Relaxed point defects in Mg4TiN4 (Cmcm)

Each is one defect in a periodic cell, named by the atoms that it adds and removes. Nearby atoms may have rearranged, and its site needn't be the most stable one. Unless it was free, the lattice is the bulk crystal's, which may come from another functional.

One N vacancy (Mg32N31Ti8, net moment 1 μB), relaxed in r2SCAN:
71
Lattice="0 7.8863 -6.5735 0 7.8863 6.5735 8.4397 0 6.5735" pbc="T T T"
N 0.007 6.265 -3.292
Mg 1.34 7.89 -3.308
N 2.512 8.216 -1.663
Mg 1.269 10.086 -1.674
N 1.693 12.133 -1.696
N 1.693 4.247 -1.59
Mg 2.914 6.13 -1.624
N 5.911 8.195 -1.644
Ti 4.22 9.157 -1.648
N 4.209 5.56 0
N 0.007 6.299 -0.003
Mg 1.343 7.93 -0.014
Mg 7.086 7.874 -0.008
N 4.219 10.205 -0.002
Mg 2.863 11.818 -0.03
N 0.007 14.151 0.005
Mg 2.864 3.922 0.073
Mg 3.065 1.569 1.643
Ti 0.006 2.642 1.643
Mg 7.165 5.7 1.643
Mg 1.291 5.813 1.643
Ti 4.208 6.62 1.643
N 2.514 7.612 1.643
N 5.918 7.559 1.643
Mg 5.52 9.637 1.643
Mg 2.953 9.654 1.643
Ti 0.006 10.57 1.643
N 1.712 11.506 1.643
Mg 1.295 13.562 1.643
N 2.523 15.362 1.643
Mg 2.864 3.922 3.214
N 4.253 2.326 3.266
Mg 5.567 3.962 3.287
N 4.209 5.56 3.287
N 0.007 6.299 3.29
Mg 1.343 7.93 3.301
Mg 7.086 7.874 3.295
N 8.412 9.51 3.291
N 4.219 10.205 3.289
Mg 2.863 11.818 3.317
Mg 5.553 11.828 3.282
N 4.202 13.427 3.314
Mg 7.133 2.202 4.925
N 6.733 4.275 4.937
Ti 8.432 5.222 4.941
Mg 2.914 6.13 4.91
Mg 5.485 6.137 4.942
N 5.911 8.195 4.93
Ti 4.22 9.157 4.934
Mg 7.133 10.088 4.935
N 6.733 12.162 4.924
Ti 8.432 13.108 4.919
Mg 5.485 14.023 4.918
N 2.512 8.216 4.95
Mg 1.269 10.086 4.96
N 4.202 5.541 6.546
N 8.412 1.624 6.569
Mg 5.553 3.942 6.578
Mg 1.34 7.89 6.595
Mg 7.085 7.881 6.576
N 8.42 9.521 6.561
N 4.253 10.213 6.595
Mg 5.567 11.848 6.574
N 6.71 3.61 8.217
Mg 7.194 5.641 8.217
Ti 4.232 6.561 8.217
N 5.906 7.566 8.217
Mg 5.583 9.666 8.217
N 6.753 11.534 8.217
Mg 7.085 7.881 9.858
N 8.42 9.521 9.872
